Relaxed structures from a DFT study of one Ne atom in organosilicate glass (SiCOH) with CH2 as a quarter of its bridges (modelled as Si32C16O48H32)

They can include metastable forms, forms that only their symmetry keeps from distorting, and reference structures, such as a clean host or a free molecule. Many lattices were held, and may come from another functional. Learned potentials proposed many of the starting structures, and made any amorphous part.

A cell of the film with one added Ne (16 C, 32 H, 1 Ne, 48 O and 32 Si atoms), relaxed in r2SCAN+rVV10:
129
Lattice="12.4767 0.0585 -0.1955 0.0595 11.8126 0.023 -0.1961 0.0232 11.8297" pbc="T T T"
Si 1.95 10.901 0.057
H 2.288 3.84 0.159
C 2.33 2.777 0.425
C 10.298 0.243 0.507
H 7.66 8.54 0.504
H 1.288 2.469 0.595
O 0.487 11.22 0.617
Si 6.721 6.275 0.684
H 9.404 11.551 0.74
H 10.155 1.295 0.786
H 8.9 7.359 0.913
H 7.445 3.926 0.967
H 2.467 5.889 1.013
O 5.183 6.748 1.095
C 7.87 7.673 1.146
O 2.95 10.723 1.315
O 5.346 11.781 1.259
Si 11.749 11.3 1.49
C 7.171 4.738 1.652
O 4.739 3.266 1.906
O 11.413 9.747 1.916
Si 3.225 2.686 2.045
H 11.954 5.079 2.006
C 2.519 6.255 2.045
H 1.951 7.197 2.067
Si 4.032 11.544 2.188
H 8.046 4.938 2.284
Si 4.287 6.64 2.463
O 3.324 1.152 2.602
Si 5.815 4.163 2.747
Si 7.861 8.265 2.902
C 12.227 0.46 2.958
H 0.823 0.612 3.035
H 11.724 1.436 2.955
C 12.347 4.975 3.026
O 2.375 3.566 3.113
O 9.265 8.995 3.244
O 6.646 9.315 3.173
H 12.131 3.942 3.341
Si 1.743 5.078 3.254
O 4.983 5.444 3.346
O 4.344 8.017 3.327
Si 10.875 9.081 3.298
O 11.539 7.623 3.513
O 4.419 10.673 3.477
Si 5.175 9.292 3.858
O 6.437 3.292 3.959
O 7.652 7.06 3.987
H 9.044 1.975 4.086
Si 11.462 6.129 4.186
O 9.868 5.74 4.345
O 11.296 10.047 4.515
H 9.782 3.468 4.641
O 2.164 5.656 4.718
Si 12.033 11.501 4.654
C 9.119 2.655 4.951
Si 8.55 6.314 5.124
Si 7.411 3.332 5.264
O 10.99 0.651 5.488
O 5.256 9.247 5.478
H 1.564 10.209 5.51
H 1.787 0.14 5.625
C 1.108 11.159 5.816
C 7.52 5.035 5.948
C 12.198 6.041 5.895
H 6.507 5.451 6.026
Si 9.873 1.538 6.228
Si 1.526 5.544 6.213
O 6.663 2.358 6.348
O 9.071 7.343 6.282
O 6.238 11.564 6.296
H 1.391 3.063 6.396
H 12.04 7.026 6.358
H 11.59 5.334 6.478
H 3.004 3.712 6.653
Si 6.045 10.001 6.668
O 8.631 0.616 6.753
O 7.507 9.341 6.85
C 1.943 3.862 6.911
Si 7.049 0.928 6.966
H 7.903 4.939 6.975
O 2.278 6.659 7.134
H 5.014 6.929 7.272
O 10.608 2.229 7.523
Si 8.461 8.216 7.51
O 11.648 10.488 7.586
Si 0.64 11.143 7.586
O 0.448 0.884 8.036
H 5.064 5.321 7.976
O 5.215 9.874 8.064
C 4.881 6.379 8.219
O 9.688 8.865 8.32
Si 11.867 1.961 8.53
O 7.58 7.283 8.506
O 1.677 10.316 8.527
O 6.724 0.979 8.556
Si 3.07 6.605 8.568
H -0.082 7.482 8.593
Si 1.727 3.705 8.742
Ne 10.166 5.424 8.834
Si 11.078 9.543 8.787
O 0.142 3.315 9.011
O 2.829 8.056 9.264
O 2.619 2.496 9.398
Si 6.219 6.952 9.379
C -0.093 8.239 9.388
Si 1.578 9.042 9.54
C 2.236 5.287 9.599
Si 5.736 9.853 9.607
O 7.273 10.431 9.626
O 9.02 0.585 9.736
Si 7.48 0.22 9.767
O 11.427 1.323 9.96
H 1.339 5.769 10.017
H 12.144 7.784 10.133
O 5.757 8.339 10.132
O 10.846 10.494 10.092
Si 10.39 0.195 10.517
H 2.883 5.049 10.453
H 5.948 4.876 10.65
H 7.623 5.366 10.575
O 4.899 10.819 10.611
C 6.606 5.757 10.724
Si 2.8 1.806 10.848
O 2.116 0.337 10.9
O 4.397 1.585 11.061
O 1.748 9.551 11.068
O 6.824 0.658 11.188
Si 5.272 0.306 11.493

A cell of the film with one added Ne (16 C, 32 H, 1 Ne, 48 O and 32 Si atoms), relaxed in r2SCAN+rVV10:
129
Lattice="12.4767 0.0585 -0.1955 0.0595 11.8126 0.023 -0.1961 0.0232 11.8297" pbc="T T T"
Si 1.962 10.9 0.047
H 2.297 3.838 0.153
C 2.339 2.775 0.419
C 10.312 0.247 0.494
H 7.671 8.531 0.492
H 1.296 2.467 0.586
O 0.501 11.222 0.609
Si 6.729 6.267 0.675
H 9.417 11.559 0.729
H 10.173 1.3 0.77
H 8.91 7.351 0.905
H 7.452 3.917 0.956
H 2.476 5.884 1.006
O 5.194 6.743 1.089
C 7.88 7.664 1.137
O 5.358 11.777 1.245
O 2.964 10.716 1.303
Si 11.76 11.301 1.478
C 7.179 4.729 1.641
O 4.748 3.259 1.899
O 11.42 9.748 1.9
Si 3.234 2.681 2.038
H 11.966 5.064 2.003
C 2.529 6.248 2.039
H 1.961 7.189 2.063
Si 4.044 11.54 2.175
H 8.056 4.929 2.272
Si 4.297 6.635 2.457
O 3.333 1.146 2.59
Si 5.825 4.156 2.739
C 12.235 0.458 2.95
Si 7.87 8.261 2.89
H 0.829 0.619 3.028
H 11.723 1.429 2.951
C 12.359 4.968 3.024
O 2.388 3.559 3.112
Si 1.755 5.071 3.25
O 9.272 8.996 3.229
O 6.654 9.309 3.162
H 12.145 3.936 3.346
O 4.994 5.437 3.339
O 4.353 8.012 3.32
Si 10.882 9.078 3.28
O 11.543 7.617 3.487
O 4.43 10.671 3.466
Si 5.184 9.289 3.848
O 6.448 3.284 3.95
O 7.665 7.056 3.976
H 9.052 1.963 4.076
Si 11.473 6.129 4.175
O 9.881 5.734 4.338
O 11.305 10.038 4.501
H 9.797 3.457 4.621
Si 12.043 11.491 4.643
O 2.176 5.656 4.711
C 9.132 2.647 4.938
Si 8.562 6.31 5.114
Si 7.425 3.328 5.252
O 11.002 0.642 5.478
O 5.265 9.246 5.468
H 1.564 10.186 5.502
H 1.801 0.116 5.601
Ne 3.89 1.531 5.588
C 1.117 11.142 5.803
C 7.532 5.03 5.936
C 12.213 6.069 5.883
H 6.518 5.444 6.013
Si 9.887 1.532 6.216
Si 1.536 5.553 6.206
O 6.681 2.356 6.341
H 12.081 7.071 6.315
O 9.081 7.34 6.271
O 6.256 11.562 6.281
H 1.429 3.065 6.383
H 11.595 5.394 6.493
O 8.646 0.611 6.744
H 3.023 3.749 6.66
Si 6.055 10.001 6.656
O 7.513 9.333 6.841
C 1.957 3.874 6.908
Si 7.064 0.924 6.955
H 7.913 4.934 6.963
O 2.293 6.666 7.126
H 5.027 6.93 7.261
O 10.624 2.224 7.509
Si 8.472 8.212 7.5
O 11.66 10.494 7.581
Si 0.654 11.143 7.573
O 0.469 0.888 8.015
H 5.076 5.322 7.965
O 5.224 9.882 8.052
C 4.895 6.38 8.208
O 9.699 8.867 8.304
O 6.736 0.977 8.544
Si 11.884 1.957 8.515
O 7.597 7.277 8.499
O 1.69 10.317 8.517
Si 3.084 6.608 8.559
H -0.067 7.485 8.574
Si 1.737 3.709 8.736
Si 11.089 9.542 8.776
O 0.153 3.314 9.002
O 2.843 8.058 9.257
O 2.628 2.501 9.394
Si 6.232 6.951 9.369
C -0.081 8.238 9.372
Si 1.59 9.043 9.529
C 2.25 5.291 9.593
Si 5.747 9.855 9.594
O 7.285 10.431 9.613
O 9.033 0.584 9.725
Si 7.493 0.22 9.756
O 11.446 1.309 9.941
H 1.357 5.775 10.016
H 12.157 7.779 10.115
O 5.77 8.341 10.116
O 10.852 10.486 10.086
H 2.901 5.051 10.444
Si 10.402 0.191 10.504
H 5.938 4.88 10.639
H 7.619 5.349 10.565
O 4.91 10.821 10.597
C 6.607 5.752 10.715
Si 2.812 1.807 10.842
O 2.13 0.336 10.891
O 4.409 1.587 11.054
O 1.755 9.55 11.057
O 6.836 0.658 11.176
Si 5.284 0.307 11.481

A cell of the film with one added Ne (16 C, 32 H, 1 Ne, 48 O and 32 Si atoms), relaxed in r2SCAN+rVV10:
129
Lattice="12.4767 0.0585 -0.1955 0.0595 11.8126 0.023 -0.1961 0.0232 11.8297" pbc="T T T"
Si 1.928 10.911 0.062
H 2.274 3.846 0.168
C 2.315 2.782 0.433
C 10.273 0.251 0.516
H 7.653 8.538 0.501
H 1.271 2.476 0.601
O 0.467 11.235 0.625
Si 6.705 6.277 0.687
H 10.127 1.304 0.791
H 9.382 11.557 0.751
H 8.889 7.356 0.917
H 7.428 3.925 0.962
H 2.454 5.883 1.02
O 5.172 6.754 1.107
C 7.86 7.672 1.147
O 2.931 10.73 1.317
O 5.328 11.788 1.265
Si 11.728 11.313 1.497
C 7.156 4.736 1.648
O 4.724 3.263 1.916
O 11.391 9.76 1.92
H 11.936 5.081 2.018
Si 3.208 2.689 2.054
C 2.506 6.252 2.052
H 1.941 7.196 2.07
Si 4.014 11.548 2.193
H 8.033 4.935 2.279
Si 4.273 6.638 2.472
O 3.303 1.154 2.61
Si 5.806 4.161 2.75
Si 7.842 8.269 2.9
C 12.204 0.472 2.967
H 0.798 0.63 3.044
H 11.694 1.444 2.966
C 12.33 4.982 3.038
O 2.358 3.568 3.123
O 9.241 9.009 3.246
O 6.618 9.307 3.166
Si 1.726 5.08 3.263
O 4.32 8.012 3.341
Si 10.851 9.092 3.3
H 12.111 3.951 3.36
O 4.974 5.44 3.351
Ne 7.669 0.162 3.452
O 11.516 7.633 3.508
O 4.398 10.672 3.479
Si 5.153 9.291 3.862
O 6.441 3.293 3.957
O 7.635 7.065 3.987
H 9.095 2.063 4.083
Si 11.445 6.144 4.191
O 9.852 5.753 4.354
O 11.273 10.055 4.52
H 9.786 3.533 4.741
O 2.149 5.659 4.726
Si 12.01 11.508 4.661
C 9.125 2.696 4.984
Si 8.531 6.326 5.129
Si 7.401 3.346 5.272
O 10.969 0.659 5.496
O 5.238 9.254 5.482
H 1.541 10.214 5.516
H 1.766 0.145 5.628
C 1.086 11.165 5.822
C 12.185 6.079 5.899
C 7.494 5.051 5.952
H 6.48 5.467 6.019
Si 9.856 1.546 6.241
Si 1.506 5.556 6.221
O 6.648 2.369 6.35
H 12.058 7.082 6.331
O 9.049 7.359 6.284
O 6.212 11.576 6.302
H 1.351 3.075 6.407
H 11.564 5.406 6.509
H 2.969 3.714 6.655
Si 6.022 10.012 6.672
O 8.609 0.622 6.751
C 1.911 3.87 6.919
O 7.486 9.355 6.853
Si 7.029 0.938 6.968
H 7.867 4.959 6.982
O 2.264 6.666 7.142
H 4.993 6.941 7.277
O 10.59 2.225 7.544
Si 8.44 8.23 7.513
O 11.629 10.501 7.597
Si 0.622 11.151 7.593
O 0.436 0.891 8.047
H 5.046 5.332 7.979
O 5.193 9.883 8.068
C 4.864 6.39 8.224
O 9.666 8.88 8.322
Si 11.852 1.962 8.546
O 7.562 7.294 8.509
O 1.659 10.319 8.53
O 6.709 0.992 8.559
Si 3.053 6.613 8.576
H -0.103 7.491 8.593
Si 1.706 3.712 8.752
Si 11.057 9.551 8.794
O 0.123 3.318 9.029
O 2.809 8.062 9.276
O 2.603 2.505 9.405
Si 6.202 6.961 9.382
C -0.115 8.245 9.391
Si 1.556 9.048 9.546
C 2.219 5.294 9.608
Si 5.717 9.862 9.611
O 7.253 10.442 9.624
O 9.004 0.592 9.74
Si 7.463 0.23 9.77
O 11.415 1.319 9.975
H 1.325 5.778 10.028
H 12.122 7.787 10.134
O 5.74 8.349 10.136
O 10.823 10.496 10.104
Si 10.369 0.198 10.527
H 2.869 5.054 10.46
H 7.595 5.362 10.575
O 4.882 10.827 10.616
H 5.916 4.889 10.65
C 6.582 5.763 10.726
O 2.097 0.345 10.904
Si 2.784 1.813 10.854
O 4.38 1.591 11.068
O 1.72 9.56 11.073
O 6.806 0.666 11.192
Si 5.256 0.313 11.5

A cell of the film with one added Ne (16 C, 32 H, 1 Ne, 48 O and 32 Si atoms), relaxed in r2SCAN+rVV10:
129
Lattice="12.0024 0.1335 0.069 0.1336 11.9619 -0.0575 0.0689 -0.0571 11.9627" pbc="T T T"
H 1.142 5.503 0.102
Si 3.194 9.651 0.087
H 7.179 0.162 0.151
H 4.367 7.606 0.383
C 4.73 8.648 0.357
O 10.415 10.001 0.445
O 5.25 2.771 0.619
C 8.248 11.787 0.554
H 8.767 0.707 0.694
O 6.342 5.02 1.456
Si 10.418 6.493 1.52
O 7.11 7.542 1.457
O 2.346 9.827 1.471
H 9.091 4.465 1.71
Si 5.937 8.663 1.755
Si 5.693 3.603 1.913
O 11.883 5.991 2.029
Si 10.451 9.576 1.999
O 10.231 7.985 2.128
O 6.644 10.087 2.075
C 9.072 5.448 2.197
Si 7.349 6.089 2.171
Si 7.906 11.114 2.233
O 11.883 10.012 2.59
O 6.797 2.742 2.708
Si 1.408 9.385 2.722
O 2.306 5.355 2.795
O 9.232 10.321 2.772
O 4.427 3.839 2.873
O 1.398 7.787 2.966
Si 0.969 6.227 3.113
O 5.159 8.17 3.11
H 9.286 5.286 3.263
O 7.432 0.279 3.398
O 6.865 6.262 3.734
H 4.208 11.789 3.69
Si 3.47 4.77 3.776
Si 7.17 1.787 3.962
O 1.936 10.13 4.044
H 9.173 3.126 4.053
Si 5.537 7.05 4.231
H 5.287 10.508 4.196
O 4.317 6.012 4.406
H 11.44 5.139 4.547
C 4.533 11.21 4.568
H 2.223 2.94 4.734
C 8.623 2.538 4.8
C 0.245 5.701 4.752
O 5.892 1.656 4.968
H 9.301 1.719 5.082
C 2.68 3.852 5.145
Si 3.054 10.289 5.189
H 11.771 6.684 5.328
O 5.846 7.763 5.653
O 3.449 8.805 5.73
Si 5.168 0.459 5.783
H 3.423 3.523 5.884
Si 1.344 4.829 5.98
H 9.646 5.627 6.011
H 7.913 5.889 6.17
Si 8.497 3.473 6.438
O 2.389 11.11 6.431
C 8.757 5.313 6.573
O 4 1.119 6.723
Si 4.691 8.316 6.654
O 6.384 11.734 6.748
O 0.502 3.809 6.95
O 1.972 5.992 6.916
H 11.066 0.265 7.003
H 6.108 3.607 7.145
O 9.792 2.868 7.246
H 9.507 11.856 7.278
Si 2.709 0.401 7.407
O 1.471 1.416 7.427
H 6.771 1.984 7.372
C 6.999 3.052 7.465
O 4.221 7.13 7.623
O 5.177 9.554 7.556
C 10.326 0.181 7.811
O 7.734 9.904 8.046
Si 6.308 10.642 7.959
Si 0.866 2.744 8.118
Si 2.728 6.75 8.108
H 11.348 6.255 8.234
Si 8.963 5.852 8.371
O 8.395 7.381 8.434
H 1.197 10.571 8.446
Si 10.099 1.896 8.511
O 1.894 8.076 8.495
O 10.196 9.348 8.538
O 3.209 11.84 8.834
H 10.951 4.693 8.891
Si 8.675 8.892 8.905
C 10.722 5.762 8.996
Si 10.844 10.804 8.965
O 11.563 2.452 9.05
O 1.994 3.355 9.093
Si 7.411 3.392 9.233
O 8.024 4.909 9.333
C 0.599 10.376 9.342
O 2.904 5.822 9.401
C 5.92 11.389 9.604
H 6.425 0.316 9.755
C 8.749 2.194 9.786
Si 1.2 8.705 9.835
H 8.32 1.227 10.065
O 6.053 3.297 10.146
H 0.896 11.129 10.082
Si 4.216 11.914 10.109
Si 2.343 4.521 10.176
Ne 5.776 6.408 10.29
O 10.011 11.333 10.283
O 12.081 7.8 10.441
H 6.296 10.685 10.356
O 4.144 1.495 10.624
Si 11.503 6.284 10.608
H 9.218 2.579 10.704
C 8.38 9.063 10.728
H 7.308 9.032 10.937
O 2.334 8.784 11.002
Si 4.791 2.898 11.067
O 3.606 3.998 11.059
C 0.85 4.979 11.138
H 8.79 8.162 11.205
H 5.354 8.643 11.373
O 3.635 11.031 11.354
H 0.35 4.054 11.462
Si 9.269 10.519 11.473
O 10.433 6.376 11.862

A cell of the film with one added Ne (16 C, 32 H, 1 Ne, 48 O and 32 Si atoms), relaxed in r2SCAN+rVV10:
129
Lattice="12.0024 0.1335 0.069 0.1336 11.9619 -0.0575 0.0689 -0.0571 11.9627" pbc="T T T"
H 7.18 0.161 0.146
H 1.138 5.512 0.098
Si 3.197 9.636 0.08
C 4.733 8.627 0.347
H 4.366 7.585 0.389
O 10.42 10.006 0.442
O 5.261 2.772 0.616
C 8.249 11.789 0.551
H 8.764 0.712 0.694
O 6.344 5.023 1.464
Si 10.422 6.494 1.524
O 7.12 7.541 1.459
O 2.358 9.821 1.468
H 9.097 4.467 1.713
Si 5.94 8.657 1.748
Ne 2.845 1.16 1.804
Si 5.698 3.603 1.913
O 11.886 5.992 2.033
Si 10.455 9.58 1.996
O 10.236 7.989 2.128
O 6.643 10.085 2.064
C 9.077 5.448 2.202
Si 7.355 6.09 2.176
Si 7.904 11.112 2.228
O 11.889 10.014 2.584
O 6.803 2.743 2.706
Si 1.414 9.386 2.719
O 2.31 5.357 2.795
O 9.233 10.321 2.767
O 4.427 3.834 2.87
O 1.402 7.79 2.968
Si 0.974 6.229 3.115
O 5.16 8.166 3.103
H 9.291 5.282 3.267
O 7.428 0.276 3.394
O 6.871 6.268 3.739
H 4.249 11.747 3.676
Si 3.473 4.766 3.773
Si 7.169 1.785 3.96
O 1.944 10.137 4.038
H 9.177 3.115 4.055
Si 5.537 7.051 4.229
H 5.308 10.478 4.244
O 4.323 6.006 4.404
H 11.443 5.15 4.557
C 4.548 11.193 4.578
H 2.216 2.94 4.722
C 8.622 2.533 4.801
C 0.254 5.708 4.757
O 5.887 1.658 4.96
H 9.296 1.713 5.091
C 2.68 3.846 5.139
Si 3.055 10.288 5.19
H 11.786 6.695 5.335
O 5.839 7.769 5.65
O 3.437 8.803 5.737
Si 5.168 0.462 5.782
H 3.421 3.507 5.875
Si 1.352 4.828 5.981
H 9.641 5.633 6.012
H 7.907 5.892 6.165
Si 8.493 3.476 6.436
O 2.386 11.114 6.427
C 8.75 5.317 6.57
O 3.996 1.123 6.715
Si 4.688 8.323 6.654
O 6.388 11.752 6.753
O 1.993 5.981 6.92
H 11.064 0.282 7.003
O 0.504 3.812 6.95
H 6.104 3.614 7.136
O 9.789 2.878 7.247
H 9.507 11.865 7.279
Si 2.708 0.404 7.404
O 1.468 1.417 7.433
H 6.764 1.99 7.37
C 6.993 3.057 7.46
O 5.177 9.57 7.543
O 4.229 7.141 7.636
C 10.325 0.193 7.812
O 7.736 9.913 8.04
Si 6.311 10.652 7.955
Si 0.865 2.747 8.12
Si 2.737 6.747 8.114
H 11.336 6.238 8.234
Si 8.95 5.858 8.369
O 8.398 7.393 8.424
H 1.2 10.567 8.439
Si 10.094 1.908 8.512
O 1.891 8.068 8.496
O 10.199 9.36 8.531
O 3.215 11.842 8.829
H 10.93 4.684 8.903
Si 8.679 8.902 8.898
C 10.707 5.755 9.001
Si 10.848 10.814 8.963
O 11.56 2.461 9.052
O 1.994 3.358 9.095
Si 7.397 3.404 9.229
O 7.992 4.929 9.329
C 0.603 10.377 9.337
O 2.917 5.82 9.408
C 5.923 11.389 9.604
H 6.432 0.313 9.765
C 8.742 2.212 9.786
Si 1.194 8.702 9.832
H 8.313 1.245 10.067
O 6.037 3.297 10.137
H 0.906 11.128 10.075
Si 4.218 11.91 10.108
Si 2.342 4.522 10.18
O 10.017 11.342 10.282
O 12.067 7.803 10.432
H 6.294 10.678 10.352
O 4.141 1.486 10.637
Si 11.495 6.284 10.606
H 9.21 2.599 10.703
C 8.388 9.07 10.722
H 7.316 9.036 10.935
O 2.323 8.774 11.004
Si 4.785 2.894 11.07
O 3.595 3.989 11.071
C 0.847 4.986 11.135
H 8.802 8.168 11.196
O 3.64 11.013 11.343
H 5.355 8.606 11.36
H 0.348 4.06 11.462
Si 9.274 10.525 11.47
O 10.432 6.377 11.866

A cell of the film with one added Ne (16 C, 32 H, 1 Ne, 48 O and 32 Si atoms), relaxed in r2SCAN+rVV10:
129
Lattice="12.0024 0.1335 0.069 0.1336 11.9619 -0.0575 0.0689 -0.0571 11.9627" pbc="T T T"
H 1.142 5.507 0.092
Si 3.198 9.636 0.083
H 7.184 0.171 0.151
C 4.736 8.631 0.347
H 4.37 7.589 0.389
O 10.423 10.012 0.444
O 5.249 2.775 0.622
C 8.253 11.796 0.555
H 8.771 0.717 0.699
O 6.354 5.019 1.461
Si 10.425 6.497 1.517
O 7.122 7.541 1.457
O 2.357 9.807 1.473
H 9.106 4.465 1.728
Si 5.945 8.659 1.746
Si 5.698 3.605 1.916
O 11.894 6.003 2.019
Si 10.456 9.582 1.997
O 10.235 7.991 2.121
O 6.648 10.087 2.064
C 9.084 5.453 2.205
Si 7.36 6.09 2.175
Si 7.908 11.116 2.231
O 11.89 10.014 2.588
O 6.798 2.738 2.707
Si 1.413 9.384 2.726
O 2.312 5.363 2.797
O 9.235 10.323 2.77
O 4.432 3.846 2.876
O 1.396 7.79 2.994
Si 0.971 6.227 3.115
O 5.165 8.171 3.103
H 9.3 5.302 3.273
O 7.431 0.277 3.4
O 6.872 6.268 3.736
H 4.223 11.786 3.689
Si 3.475 4.775 3.779
Si 7.171 1.786 3.964
O 1.945 10.148 4.036
H 9.167 3.135 4.052
Si 5.541 7.055 4.228
H 5.298 10.507 4.207
O 4.323 6.017 4.409
H 11.459 5.089 4.518
C 4.542 11.211 4.571
H 2.232 2.941 4.738
C 0.237 5.675 4.74
C 8.622 2.542 4.799
O 5.894 1.66 4.97
H 9.306 1.728 5.079
C 2.685 3.856 5.148
Si 3.059 10.294 5.187
H 11.726 6.64 5.31
O 5.847 7.775 5.648
O 3.446 8.806 5.723
Si 5.17 0.463 5.786
H 3.429 3.532 5.888
Si 1.343 4.828 5.977
H 9.637 5.632 6.015
H 7.903 5.889 6.172
Ne 12.129 9.038 6.186
Si 8.493 3.475 6.439
O 2.395 11.11 6.432
C 8.748 5.316 6.576
Si 4.689 8.321 6.648
O 4 1.122 6.725
O 6.386 11.742 6.754
O 1.963 6.005 6.902
H 11.065 0.268 7.001
O 0.506 3.812 6.956
H 6.106 3.609 7.143
O 9.791 2.872 7.244
H 9.506 11.856 7.274
Si 2.709 0.402 7.407
O 1.467 1.414 7.422
H 6.769 1.986 7.376
C 6.996 3.054 7.465
O 5.171 9.562 7.548
O 4.22 7.132 7.615
C 10.324 0.183 7.807
O 7.729 9.907 8.047
Si 6.304 10.645 7.959
Si 0.865 2.74 8.119
Si 2.727 6.749 8.099
H 11.331 6.264 8.23
Si 8.951 5.856 8.374
O 8.39 7.388 8.438
H 1.195 10.562 8.436
Si 10.095 1.899 8.508
O 1.898 8.073 8.498
O 10.192 9.354 8.542
O 3.205 11.847 8.837
H 10.946 4.696 8.879
Si 8.672 8.899 8.909
O 11.56 2.451 9.049
C 10.712 5.762 8.993
Si 10.845 10.808 8.964
O 1.995 3.341 9.097
Si 7.404 3.398 9.234
O 8.002 4.921 9.337
C 0.601 10.374 9.336
O 2.908 5.809 9.382
C 5.914 11.384 9.607
H 6.425 0.307 9.768
C 8.745 2.201 9.783
Si 1.198 8.702 9.834
H 8.313 1.234 10.059
O 6.047 3.293 10.146
H 0.904 11.129 10.07
Si 4.212 11.911 10.113
Si 2.343 4.517 10.17
O 10.018 11.343 10.283
O 12.073 7.8 10.433
H 6.284 10.672 10.354
O 4.143 1.489 10.637
Si 11.498 6.283 10.602
H 9.216 2.58 10.703
C 8.385 9.073 10.733
O 2.329 8.774 11.003
H 7.315 9.039 10.952
Si 4.787 2.896 11.071
O 3.602 3.996 11.06
C 0.85 4.982 11.129
H 8.802 8.173 11.207
H 5.356 8.611 11.359
O 3.634 11.018 11.352
H 0.351 4.056 11.456
Si 9.275 10.53 11.473
O 10.432 6.374 11.859

A cell of the film with one added Ne (16 C, 32 H, 1 Ne, 48 O and 32 Si atoms), relaxed in r2SCAN+rVV10:
129
Lattice="12.0024 0.1335 0.069 0.1336 11.9619 -0.0575 0.0689 -0.0571 11.9627" pbc="T T T"
H 7.179 0.164 0.149
H 1.139 5.509 0.096
Si 3.199 9.637 0.076
C 4.733 8.626 0.349
H 4.363 7.585 0.395
O 10.416 10.003 0.443
O 5.252 2.772 0.618
C 8.249 11.789 0.553
H 8.766 0.71 0.696
O 6.35 5.019 1.458
Si 10.422 6.495 1.523
O 7.12 7.539 1.459
O 2.354 9.816 1.463
H 9.101 4.465 1.719
Si 5.941 8.656 1.748
Si 5.699 3.602 1.912
O 11.888 5.992 2.027
Si 10.454 9.579 1.997
O 10.237 7.988 2.129
O 6.644 10.083 2.066
C 9.08 5.449 2.204
Si 7.356 6.087 2.175
Si 7.904 11.112 2.23
O 11.888 10.017 2.583
O 6.803 2.74 2.704
Si 1.412 9.385 2.716
O 2.311 5.359 2.794
O 9.233 10.322 2.77
O 4.432 3.84 2.872
O 1.398 7.789 2.969
Si 0.973 6.228 3.113
O 5.161 8.165 3.104
H 9.294 5.289 3.27
O 7.427 0.275 3.397
O 6.868 6.262 3.736
H 4.219 11.783 3.683
Si 3.473 4.768 3.775
Si 7.17 1.785 3.96
O 1.942 10.137 4.034
H 9.187 3.108 4.058
Si 5.537 7.05 4.229
H 5.293 10.505 4.204
O 4.319 6.01 4.408
Ne 0.113 0.892 4.535
H 11.445 5.137 4.546
C 4.537 11.21 4.567
H 2.217 2.939 4.719
C 8.623 2.531 4.803
C 0.249 5.7 4.751
O 5.889 1.662 4.962
H 9.291 1.707 5.096
C 2.679 3.845 5.138
Si 3.055 10.293 5.184
H 11.774 6.683 5.328
O 5.843 7.769 5.649
O 3.445 8.809 5.728
Si 5.168 0.464 5.779
H 3.419 3.507 5.875
Si 1.348 4.825 5.976
H 9.641 5.631 6.011
H 7.907 5.891 6.165
Si 8.495 3.475 6.437
O 2.386 11.115 6.424
C 8.75 5.316 6.571
O 3.998 1.122 6.719
Si 4.689 8.324 6.651
O 6.388 11.745 6.744
O 0.501 3.808 6.946
O 1.985 5.982 6.914
H 11.057 0.277 7.003
H 6.105 3.607 7.139
O 9.791 2.877 7.247
H 9.501 11.864 7.285
Si 2.708 0.402 7.404
O 1.469 1.416 7.43
H 6.77 1.986 7.374
C 6.996 3.054 7.463
O 5.177 9.567 7.545
O 4.222 7.142 7.627
C 10.322 0.191 7.813
O 7.736 9.913 8.039
Si 6.311 10.651 7.952
Si 0.865 2.746 8.118
Si 2.731 6.749 8.107
H 11.336 6.246 8.233
Si 8.951 5.858 8.369
O 8.396 7.392 8.424
H 1.197 10.57 8.439
Si 10.096 1.907 8.513
O 1.884 8.068 8.489
O 10.198 9.358 8.534
O 3.212 11.839 8.829
H 10.935 4.689 8.898
Si 8.677 8.902 8.899
C 10.709 5.759 8.999
Si 10.846 10.813 8.964
O 11.562 2.459 9.052
O 1.994 3.36 9.09
Si 7.4 3.403 9.231
O 7.995 4.929 9.33
C 0.601 10.378 9.337
O 2.911 5.823 9.401
C 5.924 11.395 9.598
H 6.427 0.324 9.75
C 8.746 2.213 9.788
Si 1.195 8.703 9.829
H 8.318 1.247 10.074
O 6.042 3.297 10.142
H 0.904 11.129 10.076
Si 4.219 11.912 10.106
Si 2.341 4.524 10.174
H 6.302 10.692 10.349
O 10.015 11.341 10.284
O 12.072 7.803 10.436
O 4.14 1.49 10.63
Si 11.496 6.286 10.606
H 9.216 2.604 10.703
C 8.382 9.07 10.722
H 7.31 9.041 10.932
O 2.332 8.776 10.993
Si 4.785 2.896 11.068
O 3.597 3.993 11.064
C 0.847 4.985 11.132
H 8.791 8.168 11.198
O 3.645 11.016 11.345
H 5.355 8.6 11.361
H 0.349 4.059 11.458
Si 9.271 10.524 11.47
O 10.432 6.378 11.865
